Relaxed structures: P21/m ZrSe3(001) on Pn-3m Cu2O(110)

4 cells of ZrSe3(001) on 3 of Cu2O(110), with [010] along [1-11]; the film is strained by −2.4% and −4.2% in the plane and +2.7% along its normal. The learned potential PET-MAD placed the film on the substrate, for up to three pairs of terminations. DFT then relaxed up to 6 Å on each side of the interface, with the rest of the substrate held and the rest of the film rigid, and the same atoms of each slab alone.

The interface (96 Cu, 48 O, 72 Se and 24 Zr atoms), relaxed in r2SCAN+rVV10:
240
Lattice="4.2398 5.996 0 -8.4796 5.996 0 0 0 64" pbc="T T F"
Cu -2.422 3.002 6.804
Cu 1.818 3.002 6.804
Cu -2.422 8.998 6.804
O -4.191 3.002 7.457
O 0.049 3.002 7.457
O -6.235 6.001 7.487
O -1.995 6.001 7.487
O 2.245 6.001 7.487
O -4.191 8.998 7.457
Cu -0.877 1.411 7.615
Cu -5.115 4.595 7.62
Cu -0.875 4.595 7.62
Cu -5.117 7.407 7.615
Cu -0.877 7.407 7.615
Cu -5.115 10.591 7.62
Cu -7.337 6.001 8.934
Cu -3.097 6.001 8.934
Cu 1.143 6.001 8.934
Cu -3.316 2.997 9.12
Cu 0.923 2.997 9.12
Cu -3.316 8.993 9.12
O -8.429 6.001 10.434
O -4.189 6.001 10.434
O 0.05 6.001 10.434
Cu -1 1.518 10.477
O -2.087 3.004 10.5
Cu -5.236 4.486 10.471
Cu -0.996 4.486 10.471
Cu -5.24 7.514 10.477
Cu -1 7.514 10.477
O -6.327 9 10.5
O -2.087 9 10.5
Cu -5.236 10.482 10.471
Cu -3.18 2.998 11.956
Cu 1.06 2.998 11.956
Cu -7.42 5.996 11.956
Cu -3.18 5.996 11.956
Cu 1.06 5.996 11.956
Cu -3.18 8.994 11.956
Cu -1.06 1.499 13.454
O -4.24 2.998 13.454
O 0 2.998 13.454
Cu -5.3 4.497 13.454
Cu -1.06 4.497 13.454
Cu 3.18 4.497 13.454
O -6.36 5.996 13.454
O -2.12 5.996 13.454
O 2.12 5.996 13.454
Cu -5.3 7.495 13.454
Cu -1.06 7.495 13.454
O -4.24 8.994 13.454
Cu -3.18 2.998 14.954
Cu 1.06 2.998 14.954
Cu -7.42 5.996 14.954
Cu -3.18 5.996 14.954
Cu 1.06 5.996 14.954
Cu -3.18 8.994 14.954
O 0 0 16.452
Cu -1.06 1.499 16.452
O -2.12 2.998 16.452
O 2.12 2.998 16.452
Cu -5.3 4.497 16.452
Cu -1.06 4.497 16.452
Cu 3.18 4.497 16.452
O -4.24 5.996 16.452
O 0 5.996 16.452
Cu -5.3 7.495 16.452
Cu -1.06 7.495 16.452
O -2.12 8.994 16.452
Cu -3.18 2.998 17.951
Cu 1.06 2.998 17.951
Cu -7.42 5.996 17.951
Cu -3.18 5.996 17.951
Cu 1.06 5.996 17.951
Cu -3.18 8.994 17.951
Cu -1.06 1.499 19.45
O -4.24 2.998 19.45
O 0 2.998 19.45
Cu -5.3 4.497 19.45
Cu -1.06 4.497 19.45
Cu 3.18 4.497 19.45
O -6.36 5.996 19.45
O -2.12 5.996 19.45
O 2.12 5.996 19.45
Cu -5.3 7.495 19.45
Cu -1.06 7.495 19.45
O -4.24 8.994 19.45
Cu -3.18 2.998 20.949
Cu 1.06 2.998 20.949
Cu -7.42 5.996 20.949
Cu -3.18 5.996 20.949
Cu 1.06 5.996 20.949
Cu -3.18 8.994 20.949
O 0 0 22.448
Cu -1.06 1.499 22.448
O -2.12 2.998 22.448
O 2.12 2.998 22.448
Cu -5.3 4.497 22.448
Cu -1.06 4.497 22.448
Cu 3.18 4.497 22.448
O -4.24 5.996 22.448
O 0 5.996 22.448
Cu -5.3 7.495 22.448
Cu -1.06 7.495 22.448
O -2.12 8.994 22.448
Cu -3.18 2.998 23.947
Cu 1.06 2.998 23.947
Cu -7.42 5.996 23.947
Cu -3.18 5.996 23.947
Cu 1.06 5.996 23.947
Cu -3.18 8.994 23.947
Cu -1.035 1.518 25.433
Cu -5.281 4.478 25.427
Cu -1.042 4.496 25.431
O -6.317 5.994 25.403
O -2.121 5.982 25.435
O 2.144 6.015 25.416
Cu -5.265 7.503 25.418
Cu -1.056 7.478 25.438
O 0.011 8.97 25.441
Cu -5.267 10.514 25.43
O 0.033 3.009 25.461
O -4.212 9.01 25.452
Cu 1.157 3.061 26.925
Cu -3.249 5.959 26.894
Cu 1.002 5.995 26.865
Cu -7.386 6.054 26.896
Cu -3.194 2.967 26.965
Cu -3.179 8.951 26.983
Cu -1.103 1.572 28.3
Cu -5.421 4.399 28.311
Cu -1.128 4.437 28.296
Cu -1.17 7.418 28.342
Cu -5.271 7.516 28.266
Cu -5.221 10.591 28.274
O 0.053 0.139 28.396
O -4.35 5.902 28.364
O -0.06 5.936 28.37
O -6.215 9.077 28.351
O -2.209 2.994 28.482
O -2.2 8.901 28.498
Cu 1.486 6.011 29.464
Cu -2.933 5.544 29.609
Cu -7.169 6.621 29.755
Se 0.247 7.914 31.268
Se -3.947 10.808 31.344
Se 0.45 3.261 31.379
Se -5.966 7.807 31.357
Se -1.672 4.821 31.455
Se 2.511 6.26 31.489
Se -3.841 6.363 31.611
Se -1.677 9.346 31.571
Zr 0.419 1.059 33.02
Zr 2.502 4.021 33.061
Zr -3.807 4.067 33.067
Zr -1.685 7.08 33.065
Se -1.698 2.548 34.093
Se -5.953 5.561 34.115
Se 0.414 5.551 34.106
Se -3.836 8.56 34.11
Se 1.463 2.536 35.078
Se -2.755 5.564 35.096
Se 3.589 5.551 35.062
Se -0.632 8.562 35.099
Zr -0.646 4.056 36.121
Zr -4.885 7.053 36.121
Zr 1.474 7.053 36.121
Zr -2.765 10.052 36.121
Se -0.806 1.794 37.785
Se -2.594 3.308 37.811
Se -5.046 4.792 37.785
Se 1.314 4.792 37.785
Se -6.833 6.306 37.811
Se -0.474 6.306 37.811
Se -2.926 7.79 37.785
Se -4.714 9.304 37.811
Se 1.398 2.493 41.101
Se -0.394 4.003 41.132
Se -2.842 5.491 41.101
Se 3.518 5.491 41.101
Se -4.634 7 41.132
Se 1.726 7 41.132
Se -0.722 8.489 41.101
Se -2.514 9.998 41.132
Zr -0.549 1.746 42.794
Zr -4.788 4.744 42.794
Zr 1.571 4.744 42.794
Zr -2.669 7.742 42.794
Se -2.67 3.241 43.814
Se -6.91 6.239 43.814
Se -0.551 6.239 43.814
Se -4.79 9.237 43.814
Se 0.512 3.242 44.817
Se -3.728 6.24 44.817
Se 2.632 6.24 44.817
Se -1.608 9.238 44.817
Zr -1.611 4.738 45.839
Zr -5.851 7.736 45.839
Zr 0.509 7.736 45.839
Zr -3.731 10.734 45.839
Se 0.68 0.993 47.529
Se -1.772 2.477 47.502
Se -3.559 3.991 47.529
Se 2.8 3.991 47.529
Se -6.012 5.474 47.502
Se 0.348 5.474 47.502
Se -1.439 6.989 47.529
Se -3.892 8.472 47.502
Se 0.432 3.175 50.818
Se -1.359 4.685 50.85
Se -3.808 6.173 50.818
Se 2.552 6.173 50.818
Se -5.599 7.683 50.85
Se 0.76 7.683 50.85
Se -1.688 9.171 50.818
Se -3.479 10.681 50.85
Zr -1.514 2.429 52.511
Zr -5.754 5.427 52.511
Zr 0.606 5.427 52.511
Zr -3.634 8.425 52.511
Se 0.605 0.927 53.542
Se -3.635 3.925 53.542
Se 2.725 3.925 53.542
Se -1.515 6.923 53.542
Se -0.454 3.927 54.521
Se -4.694 6.925 54.521
Se 1.666 6.925 54.521
Se -2.574 9.923 54.521
Zr 1.664 2.428 55.567
Zr -2.576 5.426 55.567
Zr 3.784 5.426 55.567
Zr -0.456 8.424 55.567
Se -0.363 1.607 57.215
Se -2.677 3.248 57.219
Se -4.603 4.605 57.215
Se 1.757 4.605 57.215
Se -6.917 6.246 57.219
Se -0.557 6.246 57.219
Se -2.483 7.603 57.215
Se -4.797 9.244 57.219

The strained slab of P21/m ZrSe3(001) alone (72 Se and 24 Zr atoms), relaxed in r2SCAN+rVV10:
96
Lattice="4.2398 5.996 0 -8.4796 5.996 0 0 0 40.32" pbc="T T F"
Se -1.799 4.879 7.225
Se 2.677 6.212 7.243
Se -6.039 7.877 7.225
Se -1.563 9.21 7.243
Se 0.508 3.248 7.324
Se -3.732 6.246 7.324
Se 0.37 7.842 7.306
Se -3.87 10.84 7.306
Zr 0.444 1.044 8.931
Zr -3.796 4.043 8.931
Zr 2.564 4.043 8.931
Zr -1.676 7.041 8.931
Se -1.676 2.544 9.965
Se -5.916 5.542 9.965
Se 0.444 5.542 9.965
Se -3.796 8.54 9.965
Se 1.506 2.542 10.956
Se -2.734 5.54 10.956
Se 3.623 5.542 10.956
Se -0.617 8.54 10.956
Zr -0.616 4.043 11.983
Zr -4.856 7.041 11.983
Zr 1.504 7.041 11.983
Zr -2.736 10.039 11.983
Se -0.777 1.781 13.646
Se -5.017 4.779 13.646
Se 1.343 4.779 13.646
Se -2.897 7.777 13.646
Se -2.564 3.295 13.673
Se -6.804 6.293 13.673
Se -0.444 6.293 13.673
Se -4.684 9.291 13.673
Se 1.427 2.48 16.962
Se -0.364 3.99 16.994
Se -2.812 5.478 16.962
Se 3.547 5.478 16.962
Se -4.604 6.988 16.994
Se 1.756 6.988 16.994
Se -0.692 8.476 16.962
Se -2.484 9.986 16.994
Zr -0.519 1.733 18.655
Zr -4.759 4.731 18.655
Zr 1.601 4.731 18.655
Zr -2.639 7.729 18.655
Se -2.641 3.228 19.676
Se -6.881 6.226 19.676
Se -0.521 6.226 19.676
Se -4.761 9.224 19.676
Se 0.541 3.229 20.679
Se -3.698 6.227 20.679
Se 2.661 6.227 20.679
Se -1.578 9.225 20.679
Zr -1.582 4.725 21.701
Zr -5.821 7.723 21.701
Zr 0.538 7.723 21.701
Zr -3.701 10.721 21.701
Se -1.742 2.464 23.364
Se -3.53 3.978 23.391
Se -5.982 5.462 23.364
Se 0.378 5.462 23.364
Se -7.769 6.976 23.391
Se -1.41 6.976 23.391
Se -3.862 8.46 23.364
Se -5.65 9.974 23.391
Se 0.462 3.163 26.68
Se -1.33 4.672 26.711
Se -3.778 6.16 26.68
Se 2.582 6.16 26.68
Se -5.57 7.67 26.711
Se 0.79 7.67 26.711
Se -1.658 9.158 26.68
Se -3.45 10.668 26.711
Zr -1.485 2.416 28.373
Zr -5.724 5.414 28.373
Zr 0.635 5.414 28.373
Zr -3.605 8.412 28.373
Se 0.635 0.914 29.404
Se -3.605 3.912 29.404
Se 2.755 3.912 29.404
Se -1.485 6.91 29.404
Se -0.425 3.914 30.383
Se -4.665 6.912 30.383
Se 1.695 6.912 30.383
Se -2.545 9.91 30.383
Zr 1.694 2.415 31.429
Zr -2.546 5.413 31.429
Zr 3.813 5.413 31.429
Zr -0.426 8.411 31.429
Se -0.333 1.594 33.076
Se -2.647 3.235 33.081
Se -4.573 4.592 33.076
Se 1.787 4.592 33.076
Se -6.887 6.233 33.081
Se -0.527 6.233 33.081
Se -2.453 7.59 33.076
Se -4.767 9.231 33.081
